Relaxed point defects in SbBiSe3 (Pnma)

Each is one defect in a periodic cell, named by the atoms that it adds and removes. Nearby atoms may have rearranged, and its site needn't be the most stable one. Unless it was free, the lattice is the bulk crystal's, which may come from another functional.

One Se vacancy (Bi12Sb12Se35, charge +2), relaxed in r2SCAN+rVV10:
59
Lattice="0 0 11.5732 12.0879 0 0 0 12.1299 0" pbc="T T T"
Bi 7.811 3.029 0.38
Bi 7.872 7.083 0.365
Bi 7.803 11.123 0.377
Se 1.512 7.048 0.681
Se 1.511 11.195 0.682
Se 1.541 2.875 0.758
Sb 12.013 0.977 1.535
Se 5.386 3.026 1.583
Se 5.42 7.073 1.56
Se 5.374 11.117 1.579
Sb 0.39 4.991 2.099
Sb 0.39 9.107 2.071
Se 8.696 1.01 2.266
Se 8.7 5.048 2.256
Se 8.701 9.106 2.254
Se 2.634 4.982 3.532
Se 2.629 9.173 3.514
Sb 6.518 1.042 3.814
Sb 6.517 5.083 3.756
Sb 6.516 9.115 3.762
Se 11.529 7.081 4.215
Se 11.563 2.999 4.298
Se 11.545 11.172 4.289
Se 7.601 3.068 5.228
Se 7.592 7.104 5.209
Se 7.598 11.14 5.22
Bi 1.967 7.083 5.281
Bi 1.801 10.996 5.648
Bi 1.819 3.172 5.675
Bi 10.266 1.026 6.114
Bi 10.262 5.073 6.081
Bi 10.251 9.113 6.078
Se 4.468 0.972 6.284
Se 4.521 5.022 6.37
Se 4.52 9.054 6.365
Se 0.682 5.086 7.298
Se 0.672 9.104 7.3
Se 0.607 1.022 7.402
Sb 5.56 2.975 7.786
Sb 5.601 7.043 7.838
Sb 5.555 11.109 7.787
Se 9.535 3.08 8.043
Se 9.617 7.088 8.023
Se 9.521 11.099 8.03
Se 3.368 3.021 9.304
Se 3.395 7.066 9.316
Se 3.365 11.112 9.306
Sb 11.746 3.13 9.462
Sb 11.739 11.058 9.451
Sb 11.719 7.1 9.723
Se 6.661 1.001 9.994
Se 6.664 5.041 9.995
Se 6.659 9.098 10.001
Se 10.533 1.057 10.82
Se 10.579 5.093 10.99
Se 10.577 9.127 10.989
Bi 4.208 1 11.185
Bi 4.233 5.06 11.198
Bi 4.223 9.072 11.205

One Se vacancy (Bi12Sb12Se35, charge -2), relaxed in r2SCAN+rVV10:
59
Lattice="0 0 11.5732 12.0879 0 0 0 12.1299 0" pbc="T T T"
Bi 7.849 3.018 0.284
Bi 7.82 7.097 0.336
Bi 7.856 11.06 0.346
Se 1.541 7.055 0.646
Se 1.558 3 0.665
Se 1.523 11.085 0.688
Se 5.365 7.103 1.535
Se 5.437 3.068 1.582
Se 5.418 11.089 1.585
Sb 0.455 5.035 2.037
Sb 0.409 9.085 2.147
Sb 0.483 0.94 2.166
Se 8.686 0.996 2.243
Se 8.684 5.053 2.268
Se 8.642 9.083 2.32
Se 2.728 1.035 3.641
Sb 6.488 1.017 3.622
Se 2.637 5.065 3.552
Se 2.641 9.113 3.559
Sb 6.52 5.044 3.753
Sb 6.413 9.085 3.818
Se 11.444 11.152 4.18
Se 11.517 3.04 4.282
Se 11.52 7.086 4.274
Se 7.547 2.995 5.186
Se 7.6 7.074 5.232
Se 7.329 11.203 5.261
Bi 1.878 3.114 5.501
Bi 1.98 7.147 5.48
Bi 2.019 11.201 5.56
Bi 10.291 0.974 6.104
Bi 10.327 9.097 6.09
Bi 10.278 5.063 6.154
Se 4.492 8.753 6.313
Se 4.525 4.841 6.38
Sb 4.803 11.774 7.141
Se 0.652 1.008 7.342
Se 0.633 5.076 7.367
Se 0.653 9.109 7.358
Sb 5.522 2.665 7.711
Sb 5.64 6.905 7.694
Se 9.51 3.025 8.043
Se 9.535 7.102 8.042
Se 9.488 11.122 8.032
Se 3.414 2.966 9.311
Se 3.444 7.032 9.28
Se 3.261 11.242 9.31
Sb 11.662 11.161 9.549
Sb 11.686 3.077 9.566
Sb 11.708 7.134 9.572
Se 6.717 9.112 9.975
Se 6.679 0.975 10.091
Se 6.701 5.024 10.06
Se 10.574 1.06 10.991
Se 10.581 5.095 10.974
Se 10.567 9.139 10.988
Bi 4.266 9.106 11.082
Bi 4.201 0.994 11.225
Bi 4.228 5.032 11.181

One Se vacancy (Bi12Sb12Se35, charge -1, atomic moments summing to 0.5 μB), loosely relaxed in r2SCAN+rVV10:
59
Lattice="0 0 11.5732 12.0879 0 0 0 12.1299 0" pbc="T T T"
Bi 7.869 2.989 0.32
Bi 7.853 7.065 0.38
Bi 7.877 11.012 0.38
Se 1.576 3.032 0.643
Se 1.546 7.058 0.633
Se 1.56 11.096 0.636
Se 5.365 7.077 1.525
Se 5.445 3.045 1.593
Se 5.421 11.067 1.579
Sb 0.508 0.983 2.072
Sb 0.442 5.058 2.052
Sb 0.407 9.089 2.076
Se 8.692 0.949 2.299
Se 8.693 5.027 2.309
Se 8.619 9.08 2.37
Se 2.619 9.122 3.534
Se 2.708 1.036 3.61
Sb 6.465 1.026 3.61
Se 2.635 5.076 3.552
Sb 6.513 5.02 3.778
Sb 6.354 9.056 3.856
Se 11.433 11.151 4.189
Se 11.494 3.05 4.268
Se 11.513 7.11 4.262
Se 7.533 2.972 5.202
Se 7.581 7.067 5.24
Se 7.214 11.195 5.355
Bi 1.848 3.123 5.475
Bi 1.951 7.152 5.473
Bi 1.856 11.162 5.453
Bi 10.257 1.021 6.142
Bi 10.291 5.091 6.133
Bi 10.284 9.102 6.126
Se 4.489 8.797 6.338
Se 4.548 4.809 6.395
Sb 4.751 11.908 7.008
Se 0.623 1.022 7.345
Se 0.633 9.123 7.345
Se 0.64 5.09 7.353
Sb 5.633 6.905 7.672
Sb 5.639 2.701 7.814
Se 9.512 3.055 8.047
Se 9.526 7.102 8.05
Se 9.477 11.14 8.05
Se 3.411 11.226 9.242
Se 3.45 2.937 9.293
Se 3.448 7.012 9.278
Sb 11.669 11.174 9.542
Sb 11.692 3.086 9.568
Sb 11.7 7.133 9.579
Se 6.772 9.068 10.002
Se 6.711 0.964 10.1
Se 6.74 4.997 10.072
Se 10.587 1.075 10.998
Se 10.578 5.109 10.983
Se 10.572 9.152 10.991
Bi 4.316 9.066 11.084
Bi 4.229 0.966 11.22
Bi 4.251 5.024 11.171

One Bi vacancy (Bi11Sb12Se36, charge -3), relaxed in r2SCAN+rVV10:
59
Lattice="0 0 11.5732 12.0879 0 0 0 12.1299 0" pbc="T T T"
Bi 7.741 2.963 0.211
Bi 7.748 11.194 0.221
Bi 7.863 7.082 0.427
Se 1.515 7.036 0.637
Se 1.545 3.042 0.653
Se 1.538 11.026 0.659
Se 5.432 3.046 1.612
Se 5.448 7.084 1.628
Se 5.436 11.141 1.602
Sb 0.453 0.974 2.036
Sb 0.368 5.01 2.03
Sb 0.359 9.06 2.026
Se 8.706 1.022 2.172
Se 8.75 5.043 2.212
Se 8.725 9.127 2.22
Se 2.572 5.052 3.538
Se 2.565 9.075 3.533
Se 2.635 1.002 3.552
Sb 6.559 1.031 3.691
Sb 6.536 5.021 3.655
Sb 6.508 9.173 3.664
Se 11.478 3.019 4.26
Se 11.484 7.071 4.297
Se 11.472 11.133 4.253
Se 7.612 3.03 5.182
Se 7.613 7.116 5.191
Se 7.604 11.175 5.182
Bi 1.855 3.026 5.463
Bi 1.887 7.062 5.475
Bi 1.846 11.1 5.456
Bi 10.206 1.022 6.147
Bi 10.217 5.078 6.115
Bi 10.212 9.082 6.1
Se 4.516 5.035 6.335
Se 4.503 9.087 6.35
Se 4.476 0.987 6.43
Se 0.612 1.013 7.325
Se 0.612 5.048 7.317
Se 0.605 9.104 7.312
Sb 5.544 7.05 7.717
Sb 5.478 2.941 8.014
Se 9.512 7.086 8.049
Se 9.531 11.111 8.049
Sb 5.467 11.155 7.996
Se 9.53 3.058 8.057
Se 3.393 7.076 9.33
Se 3.334 2.964 9.423
Se 3.336 11.182 9.424
Sb 11.749 3.079 9.531
Sb 11.721 7.11 9.538
Sb 11.745 11.141 9.521
Se 6.826 1.023 9.856
Se 6.621 5.057 10.003
Se 6.63 9.098 10.014
Se 10.586 5.1 10.932
Se 10.582 9.128 10.933
Se 10.681 1.047 10.966
Bi 4.155 4.931 11.184
Bi 4.159 9.212 11.182

One Sb vacancy (Bi12Sb11Se36, charge -3), relaxed in r2SCAN+rVV10:
59
Lattice="0 0 11.5732 12.0879 0 0 0 12.1299 0" pbc="T T T"
Bi 7.797 7.075 0.301
Bi 7.906 3.052 0.351
Se 1.687 3.263 0.433
Se 1.672 10.825 0.406
Bi 7.897 11.104 0.352
Se 1.489 7.04 0.635
Se 5.412 3.047 1.538
Se 5.409 11.106 1.532
Se 5.395 7.079 1.585
Sb 0.457 4.958 1.921
Sb 0.448 9.136 1.904
Se 8.614 1.012 2.266
Se 8.656 5.07 2.268
Se 8.665 9.094 2.264
Se 2.528 1.025 3.48
Se 2.588 9.093 3.531
Se 2.592 5.067 3.557
Sb 6.386 1.049 3.74
Sb 6.459 5.11 3.752
Sb 6.469 9.113 3.75
Se 11.448 3.019 4.293
Se 11.421 7.094 4.304
Se 11.442 11.158 4.287
Se 7.555 3.057 5.156
Se 7.563 7.115 5.196
Se 7.555 11.171 5.164
Bi 1.88 2.934 5.326
Bi 1.874 11.223 5.304
Bi 1.771 7.083 5.467
Bi 10.285 5.009 6.107
Bi 10.282 9.183 6.119
Bi 10.309 1.028 6.163
Se 4.606 0.972 6.433
Se 4.548 5.002 6.422
Se 4.554 9.073 6.413
Se 0.663 1.015 7.364
Se 0.592 5.09 7.396
Se 0.588 9.094 7.408
Sb 5.719 3.01 7.816
Sb 5.728 11.057 7.808
Sb 5.586 7.038 7.914
Se 9.431 7.093 8.045
Se 9.471 3.033 8.08
Se 9.479 11.161 8.091
Se 3.488 3.011 9.278
Se 3.328 7.067 9.298
Se 3.495 11.128 9.276
Sb 11.627 7.102 9.42
Sb 11.658 3.037 9.629
Sb 11.676 11.164 9.625
Se 6.652 5.065 10.03
Se 6.661 9.077 10.016
Se 6.676 1.011 10.061
Se 10.528 5.046 11
Se 10.538 9.156 10.992
Se 10.69 1.038 11.141
Bi 4.205 1.004 11.237
Bi 4.054 4.979 11.237
Bi 4.067 9.15 11.223

One Sb vacancy (Bi12Sb11Se36, charge -2, atomic moments summing to 0.7 μB), relaxed in r2SCAN+rVV10:
59
Lattice="0 0 11.5732 12.0879 0 0 0 12.1299 0" pbc="T T T"
Bi 7.794 7.073 0.312
Bi 7.897 3.05 0.352
Se 1.68 3.259 0.439
Se 1.654 10.874 0.413
Bi 7.888 11.104 0.356
Se 1.489 7.063 0.628
Se 5.413 3.043 1.54
Se 5.407 11.106 1.542
Se 5.393 7.078 1.592
Sb 0.448 4.983 1.914
Sb 0.436 9.153 1.9
Se 8.637 1.012 2.26
Se 8.662 5.065 2.266
Se 8.675 9.091 2.261
Se 2.58 1.043 3.499
Se 2.596 5.063 3.544
Se 2.589 9.111 3.521
Sb 6.411 1.048 3.736
Sb 6.468 5.11 3.756
Sb 6.482 9.113 3.752
Se 11.443 3.017 4.289
Se 11.419 7.096 4.302
Se 11.436 11.166 4.29
Se 7.564 3.051 5.163
Se 7.57 7.11 5.198
Se 7.567 11.171 5.165
Bi 1.858 2.966 5.342
Bi 1.861 11.22 5.308
Bi 1.773 7.094 5.452
Bi 10.285 5.015 6.109
Bi 10.278 9.179 6.121
Bi 10.296 1.03 6.161
Se 4.596 0.961 6.414
Se 4.542 4.995 6.412
Se 4.55 9.065 6.402
Se 0.649 1.013 7.377
Se 0.598 5.09 7.399
Se 0.592 9.096 7.416
Sb 5.699 3.004 7.803
Sb 5.711 11.051 7.799
Sb 5.582 7.036 7.905
Se 9.434 7.09 8.049
Se 9.479 3.038 8.087
Se 9.476 11.154 8.093
Se 3.475 3.012 9.281
Se 3.332 7.068 9.301
Se 3.487 11.125 9.276
Sb 11.629 7.087 9.422
Sb 11.647 3.015 9.645
Sb 11.657 11.138 9.631
Se 6.677 1.005 10.047
Se 6.658 5.063 10.017
Se 6.651 9.075 10.012
Se 10.534 5.033 11.009
Se 10.532 9.142 11
Se 10.698 1.012 11.149
Bi 4.216 1.004 11.228
Bi 4.083 4.986 11.225
Bi 4.08 9.151 11.22

One interstitial Se atom (Bi12Sb12Se37, charge -2), relaxed in r2SCAN+rVV10:
61
Lattice="0 0 11.5732 12.0879 0 0 0 12.1299 0" pbc="T T T"
Bi 7.873 7.108 0.064
Bi 7.808 3.024 0.405
Bi 7.806 11.22 0.388
Se 1.541 7.062 0.541
Se 1.497 3.026 0.624
Se 1.501 11.115 0.603
Se 5.42 7.103 1.222
Se 5.337 3.037 1.499
Se 5.333 11.165 1.48
Sb 0.302 1.005 1.979
Sb 0.358 5.078 1.994
Sb 0.396 9.066 2
Se 8.603 9.051 2.047
Se 8.576 5.176 2.093
Se 8.683 1.044 2.297
Se 2.542 1.031 3.43
Se 2.587 5.092 3.415
Se 2.619 9.115 3.422
Sb 6.356 5.251 3.629
Sb 6.395 8.996 3.595
Se 11.452 3.073 4.171
Se 11.491 7.113 4.173
Se 11.45 11.136 4.179
Sb 6.641 1.032 4.339
Se 7.551 7.133 5.047
Se 7.558 3.543 5.102
Se 7.599 10.67 5.08
Bi 1.84 3.058 5.333
Bi 1.843 11.141 5.345
Bi 1.92 7.094 5.38
Bi 10.3 5.103 6.103
Bi 10.309 9.132 6.109
Bi 10.369 1.056 6.217
Se 4.419 5.167 6.201
Se 4.307 1.006 6.298
Se 4.436 9.073 6.256
Se 7.543 1.058 6.81
Se 0.701 5.105 7.248
Se 0.811 1.038 7.338
Se 0.703 9.111 7.265
Sb 5.544 3.007 7.708
Sb 5.536 7.089 7.658
Sb 5.593 11.126 7.747
Se 9.514 7.115 8.013
Se 9.694 3.119 8.056
Se 9.68 11.118 8.055
Se 3.315 3.052 9.238
Se 3.392 7.087 9.208
Se 3.345 11.177 9.225
Sb 11.893 3.129 9.533
Sb 11.744 7.149 9.507
Sb 11.875 11.173 9.534
Se 6.643 9.219 9.842
Se 6.521 1.062 9.943
Se 6.655 4.975 9.858
Se 10.66 1.097 10.851
Se 10.631 5.13 10.894
Se 10.63 9.169 10.905
Bi 4.212 5.028 11.109
Bi 4.21 9.146 11.095
Bi 4.105 1.038 11.179

One interstitial Se atom (Bi12Sb12Se37, charge -1, atomic moments summing to 0.7 μB), relaxed in r2SCAN+rVV10:
61
Lattice="0 0 11.5732 12.0879 0 0 0 12.1299 0" pbc="T T T"
Bi 7.869 7.144 0.096
Bi 7.819 3.09 0.347
Bi 7.807 11.219 0.364
Se 1.535 7.033 0.536
Se 1.505 2.997 0.598
Se 1.502 11.082 0.606
Se 5.413 7.155 1.281
Se 5.361 3.073 1.484
Se 5.339 11.197 1.48
Sb 0.353 0.988 2.022
Sb 0.403 5.038 2.007
Sb 0.409 9.05 2.004
Se 8.574 5.216 2.078
Se 8.563 9.094 2.089
Se 8.687 1.099 2.26
Se 2.614 5.055 3.443
Se 2.58 1.001 3.451
Se 2.622 9.073 3.45
Sb 6.365 5.288 3.622
Sb 6.341 9.049 3.649
Sb 6.65 1.168 4.096
Se 11.487 3.04 4.173
Se 11.507 7.069 4.188
Se 11.5 11.099 4.181
Se 7.766 10.795 4.911
Se 7.622 3.539 5.004
Se 7.544 7.17 5.05
Bi 1.87 3.01 5.38
Bi 1.901 7.055 5.395
Bi 1.874 11.104 5.382
Bi 10.314 5.068 6.096
Bi 10.32 9.097 6.106
Bi 10.42 1.01 6.182
Se 4.3 1.064 6.318
Se 4.492 5.12 6.269
Se 4.496 9.117 6.282
Se 7.548 0.954 6.573
Se 0.693 5.056 7.274
Se 0.708 9.086 7.274
Se 0.827 1.01 7.367
Sb 5.573 7.094 7.715
Sb 5.503 2.99 7.772
Sb 5.499 11.158 7.844
Se 9.613 3.058 8.012
Se 9.495 7.084 7.995
Se 9.639 11.09 8.028
Se 3.394 7.126 9.214
Se 3.325 3.092 9.261
Se 3.29 11.195 9.27
Sb 11.789 3.078 9.522
Sb 11.706 7.117 9.509
Sb 11.809 11.151 9.535
Se 6.524 1.079 9.917
Se 6.63 5.033 9.875
Se 6.6 9.256 9.864
Se 10.61 1.052 10.875
Se 10.591 5.101 10.895
Se 10.597 9.137 10.913
Bi 4.181 5.099 11.132
Bi 4.171 9.176 11.14
Bi 4.126 1.074 11.222

One interstitial Bi atom (Bi13Sb12Se36, charge +5), loosely relaxed in r2SCAN+rVV10:
61
Lattice="0 0 11.5732 12.0879 0 0 0 12.1299 0" pbc="T T T"
Bi 7.803 7.105 0.201
Bi 7.767 11.03 0.311
Se 1.489 6.969 0.624
Se 1.484 10.998 0.601
Se 1.571 2.938 0.664
Se 5.347 7.083 1.44
Se 6.251 3.038 1.476
Se 5.325 11.249 1.559
Sb 0.385 9.005 2.016
Sb 0.465 0.919 2.078
Sb 0.494 4.972 2.146
Se 8.515 9.04 2.158
Bi 9.016 3.124 2.62
Se 8.795 5.772 2.615
Se 8.502 0.161 3.109
Sb 6.034 1.175 3.429
Se 2.624 0.944 3.602
Se 2.649 4.989 3.635
Se 2.543 9.02 3.564
Sb 6.291 9.111 3.621
Sb 6.385 5.323 3.846
Se 11.464 2.946 4.286
Se 11.44 11.054 4.314
Se 11.483 7.003 4.36
Se 7.606 3.184 4.977
Se 7.59 11.095 4.974
Se 7.405 7.311 5.312
Bi 1.858 7.017 5.497
Bi 1.815 11.01 5.481
Bi 1.914 2.924 5.573
Bi 10.316 0.868 6.192
Bi 10.312 5.092 6.204
Bi 10.241 9.04 6.224
Se 4.502 1.089 6.318
Se 4.578 5.123 6.317
Se 4.412 9.195 6.375
Se 0.627 0.952 7.405
Se 0.629 4.962 7.441
Se 0.573 9.08 7.507
Sb 5.634 7.183 7.673
Sb 5.528 3.052 7.812
Sb 5.488 11.177 7.817
Se 9.481 2.981 8.128
Se 9.427 7.015 8.095
Se 9.347 11.077 8.067
Se 3.339 3.095 9.225
Se 3.367 7.127 9.309
Se 3.361 11.236 9.357
Sb 11.637 7.063 9.556
Sb 11.524 11.052 9.567
Sb 11.731 2.992 9.675
Se 6.578 0.951 9.817
Se 6.554 5.165 9.824
Se 6.61 9.213 10.052
Bi 8.218 3.051 10.66
Se 10.481 9.049 11.008
Bi 4.179 1.128 11.149
Se 10.548 4.993 11.083
Bi 4.103 5.162 11.127
Se 10.458 1.041 11.15
Bi 4.073 9.1 11.231

One interstitial Bi atom (Bi13Sb12Se36, charge +3), loosely relaxed in r2SCAN+rVV10:
61
Lattice="0 0 11.5732 12.0879 0 0 0 12.1299 0" pbc="T T T"
Bi 7.483 3.066 0.303
Bi 7.833 7.142 0.338
Bi 7.854 11.149 0.351
Se 1.539 7.042 0.599
Se 1.559 10.999 0.613
Se 1.451 3.027 0.683
Bi 10.784 3.191 1.262
Se 5.39 7.119 1.522
Se 5.407 11.163 1.542
Se 5.157 3.074 1.605
Sb 0.419 9.05 2.095
Sb 0.595 0.708 2.249
Se 8.605 1.075 2.234
Se 8.589 5.106 2.229
Se 8.705 9.135 2.229
Sb 0.685 5.272 2.283
Se 2.657 9.028 3.544
Se 2.747 0.93 3.64
Se 2.787 5.043 3.705
Sb 6.507 9.176 3.719
Sb 6.435 1.089 3.808
Sb 6.43 5.141 3.862
Se 11.607 11.033 4.207
Se 11.545 2.942 4.327
Se 11.596 7.056 4.259
Se 7.558 3.119 5.193
Se 7.589 7.162 5.198
Se 7.572 11.203 5.177
Bi 1.967 11.009 5.475
Bi 1.901 2.949 5.621
Bi 1.95 7.083 5.562
Bi 10.24 5.016 6.03
Bi 10.228 0.915 6.054
Bi 10.202 9.049 6.259
Se 4.55 9.104 6.345
Se 4.532 1.027 6.367
Se 4.542 5.063 6.392
Se 0.599 0.932 7.308
Se 0.601 5.016 7.296
Se 0.591 9.075 7.432
Sb 5.604 7.101 7.836
Sb 5.574 11.108 7.821
Sb 5.584 3.031 7.871
Se 9.49 2.967 7.874
Se 9.504 7.021 8.053
Se 9.509 11.097 8.087
Sb 11.714 2.993 9.248
Se 3.339 3.059 9.292
Se 3.368 7.147 9.266
Se 3.357 11.122 9.27
Sb 11.722 7.122 9.533
Sb 11.737 11.063 9.56
Se 6.567 1.024 10.004
Se 6.566 5.11 9.981
Se 6.671 9.148 9.979
Se 10.36 4.949 10.677
Se 10.45 1.1 10.804
Se 10.601 9.085 10.961
Bi 4.098 0.998 11.177
Bi 4.098 5.136 11.169
Bi 4.237 9.136 11.218

One interstitial Bi atom (Bi13Sb12Se36, charge +4, atomic moments summing to 0.7 μB), relaxed in r2SCAN+rVV10:
61
Lattice="0 0 11.5732 12.0879 0 0 0 12.1299 0" pbc="T T T"
Bi 7.82 7.195 0.307
Bi 7.797 11.109 0.328
Se 1.491 6.97 0.623
Se 1.476 11.016 0.628
Se 1.563 2.935 0.675
Se 6.354 3.083 1.451
Se 5.351 7.094 1.502
Se 5.344 11.226 1.539
Sb 0.373 9.002 2.018
Sb 0.437 0.914 2.089
Sb 0.481 4.976 2.102
Se 8.507 9.15 2.24
Bi 9.078 3.11 2.477
Se 8.781 0.334 2.733
Se 8.785 5.864 2.719
Se 2.596 0.935 3.607
Se 2.629 5.005 3.622
Se 2.532 9.038 3.565
Sb 6.364 0.939 3.672
Sb 6.379 5.243 3.698
Sb 6.273 9.169 3.752
Se 11.457 2.956 4.321
Se 11.41 11.041 4.318
Se 11.461 7.039 4.359
Se 7.724 3.125 4.911
Se 7.346 7.258 5.3
Se 7.358 11.085 5.291
Bi 1.885 2.95 5.541
Bi 1.834 7.03 5.493
Bi 1.776 11.032 5.471
Bi 10.254 0.857 6.155
Bi 10.296 5.086 6.184
Bi 10.181 9.028 6.24
Se 4.507 1.082 6.292
Se 4.56 5.072 6.313
Se 4.289 9.117 6.415
Se 0.576 0.964 7.394
Se 0.621 4.99 7.414
Se 0.518 9.066 7.507
Sb 5.569 7.152 7.705
Sb 5.509 11.128 7.701
Sb 5.511 3.061 7.806
Se 9.484 2.988 8.081
Se 9.39 7.009 8.103
Se 9.362 11.085 8.098
Se 3.345 3.078 9.248
Se 3.373 7.059 9.355
Se 3.334 11.228 9.356
Sb 11.567 11.062 9.543
Sb 11.705 3.003 9.631
Sb 11.594 7.068 9.572
Se 6.577 0.91 9.804
Se 6.609 5.221 9.79
Se 6.617 9.169 10.019
Bi 8.147 3.059 10.656
Se 10.489 9.066 11.026
Se 10.48 1.066 11.085
Se 10.508 4.993 11.086
Bi 4.183 1.065 11.15
Bi 4.228 5.113 11.171
Bi 4.126 9.142 11.199

One interstitial Bi atom (Bi13Sb12Se36, charge +2, atomic moments summing to 0.7 μB), loosely relaxed in r2SCAN+rVV10:
61
Lattice="0 0 11.5732 12.0879 0 0 0 12.1299 0" pbc="T T T"
Bi 7.486 3.077 0.305
Bi 7.859 11.133 0.34
Bi 7.841 7.13 0.352
Se 1.433 3.047 0.603
Se 1.53 7.019 0.599
Se 1.565 11.026 0.604
Bi 10.615 2.998 1.248
Se 5.394 7.108 1.545
Se 5.41 11.158 1.546
Se 5.129 3.073 1.636
Sb 0.421 9.037 2.046
Sb 0.6 0.768 2.246
Sb 0.646 5.148 2.223
Se 8.7 9.131 2.245
Se 8.569 1.042 2.255
Se 8.588 5.088 2.251
Se 2.661 9.05 3.516
Se 2.754 0.99 3.637
Se 2.76 5.031 3.67
Sb 6.5 9.17 3.739
Sb 6.394 1.094 3.854
Sb 6.426 5.131 3.851
Se 11.578 7.063 4.232
Se 11.607 11.082 4.19
Se 11.588 2.979 4.334
Se 7.555 3.109 5.204
Se 7.574 7.154 5.203
Se 7.574 11.203 5.189
Bi 1.935 7.109 5.497
Bi 1.952 11.013 5.476
Bi 1.929 2.984 5.626
Bi 10.262 5.042 6.039
Bi 10.273 0.946 6.071
Bi 10.252 9.064 6.173
Se 4.548 1.004 6.392
Se 4.538 5.054 6.412
Se 4.55 9.104 6.365
Se 0.632 0.956 7.33
Se 0.609 5.047 7.316
Se 0.636 9.092 7.339
Sb 5.607 11.097 7.83
Sb 5.598 3.033 7.881
Se 9.484 3 7.889
Sb 5.594 7.083 7.859
Se 9.525 7.071 8.012
Se 9.533 11.086 8.054
Sb 11.698 3.044 9.277
Se 3.357 3.05 9.305
Se 3.365 7.139 9.285
Se 3.387 11.118 9.29
Sb 11.706 7.103 9.532
Sb 11.741 11.038 9.537
Se 6.579 1.019 10.029
Se 6.567 5.116 9.999
Se 6.676 9.127 10.013
Se 10.432 1.054 10.748
Se 10.411 5.023 10.73
Se 10.598 9.097 10.976
Bi 4.104 0.999 11.215
Bi 4.079 5.11 11.203
Bi 4.224 9.132 11.238

One interstitial Sb atom (Bi12Sb13Se36, charge +5), loosely relaxed in r2SCAN+rVV10:
61
Lattice="0 0 11.5732 12.0879 0 0 0 12.1299 0" pbc="T T T"
Bi 7.799 11.179 0.198
Bi 7.806 7.262 0.423
Se 1.593 2.924 0.639
Se 1.512 7.003 0.585
Se 1.483 11.003 0.601
Se 5.351 11.246 1.434
Se 6.239 3.188 1.574
Se 5.32 7.071 1.594
Sb 0.485 4.963 2.024
Sb 0.38 8.998 1.993
Sb 0.442 0.924 2.087
Se 8.528 9.292 2.21
Se 8.787 0.545 2.585
Sb 8.785 3.111 2.642
Se 8.491 6.018 3.256
Sb 5.942 5.102 3.528
Se 2.617 0.942 3.587
Se 2.641 4.998 3.585
Se 2.537 9.043 3.555
Sb 6.259 9.282 3.62
Sb 6.359 0.882 3.904
Se 11.441 2.977 4.228
Se 11.465 7.015 4.328
Se 11.445 11.07 4.316
Se 7.607 3.033 5.001
Se 7.425 7.288 5.015
Se 7.453 11.044 5.304
Bi 1.826 2.968 5.485
Bi 1.844 7.036 5.489
Bi 1.832 11.038 5.451
Bi 10.293 0.851 6.135
Bi 10.332 5.085 6.198
Bi 10.258 9.041 6.218
Se 4.549 0.975 6.34
Se 4.48 9.032 6.344
Se 4.503 5.046 6.37
Se 0.595 0.998 7.414
Se 0.65 4.996 7.4
Se 0.594 9.029 7.47
Sb 5.662 11.051 7.664
Sb 5.54 3.053 7.826
Sb 5.549 7.046 7.83
Se 9.477 2.995 8.146
Se 9.368 7.018 8.057
Se 9.419 11.082 8.075
Se 3.348 3.068 9.225
Se 3.384 11.13 9.284
Se 3.406 7.054 9.358
Sb 11.626 11.073 9.531
Sb 11.765 3.006 9.605
Sb 11.546 7.087 9.565
Se 6.567 0.983 9.831
Se 6.639 5.164 9.847
Se 6.652 9.044 10.125
Bi 8.284 3.06 10.7
Se 10.569 1.037 11.049
Se 10.485 9.091 11.006
Bi 4.102 0.993 11.083
Se 10.524 5.022 11.125
Bi 4.221 5.05 11.143
Bi 4.089 9.205 11.248

One interstitial Sb atom (Bi12Sb13Se36, charge +3), loosely relaxed in r2SCAN+rVV10:
61
Lattice="0 0 11.5732 12.0879 0 0 0 12.1299 0" pbc="T T T"
Bi 7.563 3.046 0.365
Bi 7.844 7.108 0.361
Bi 7.863 11.131 0.371
Se 1.454 2.987 0.639
Se 1.488 7.019 0.616
Se 1.551 11.039 0.601
Sb 10.952 3.138 0.922
Se 5.399 7.104 1.54
Se 5.205 3.048 1.626
Se 5.415 11.132 1.55
Sb 0.389 9.071 1.991
Se 8.63 1.04 2.24
Se 8.617 5.081 2.235
Se 8.731 9.115 2.236
Sb 0.541 0.739 2.262
Sb 0.513 5.29 2.346
Se 2.655 9.053 3.48
Se 2.731 0.959 3.603
Se 2.723 5.046 3.624
Sb 6.544 9.152 3.746
Sb 6.459 1.057 3.791
Sb 6.457 5.129 3.81
Se 11.598 7.086 4.232
Se 11.607 11.048 4.212
Se 11.568 2.983 4.281
Se 7.548 3.099 5.181
Se 7.602 7.131 5.214
Se 7.59 11.178 5.206
Bi 1.994 11.013 5.417
Bi 2.009 7.113 5.474
Bi 1.912 2.989 5.573
Bi 10.233 0.951 5.985
Bi 10.225 5.05 5.992
Se 4.548 9.074 6.35
Bi 10.193 9.095 6.295
Se 4.527 0.999 6.374
Se 4.521 5.05 6.385
Se 0.603 0.957 7.27
Se 0.602 5.053 7.254
Se 0.616 9.094 7.405
Se 9.497 2.995 7.826
Sb 5.594 7.071 7.847
Sb 5.58 11.093 7.833
Sb 5.569 3.016 7.855
Se 9.534 7.033 8.061
Se 9.546 11.151 8.089
Sb 11.783 3.017 9.071
Se 3.346 3.043 9.305
Se 3.365 7.116 9.288
Se 3.364 11.106 9.282
Sb 11.786 7.137 9.52
Sb 11.817 11.069 9.515
Se 6.599 1.015 10
Se 6.591 5.079 10.002
Se 6.665 9.122 9.981
Se 10.398 4.956 10.62
Se 10.453 1.139 10.72
Se 10.639 9.114 10.925
Bi 4.143 0.977 11.175
Bi 4.134 5.115 11.183
Bi 4.242 9.114 11.223
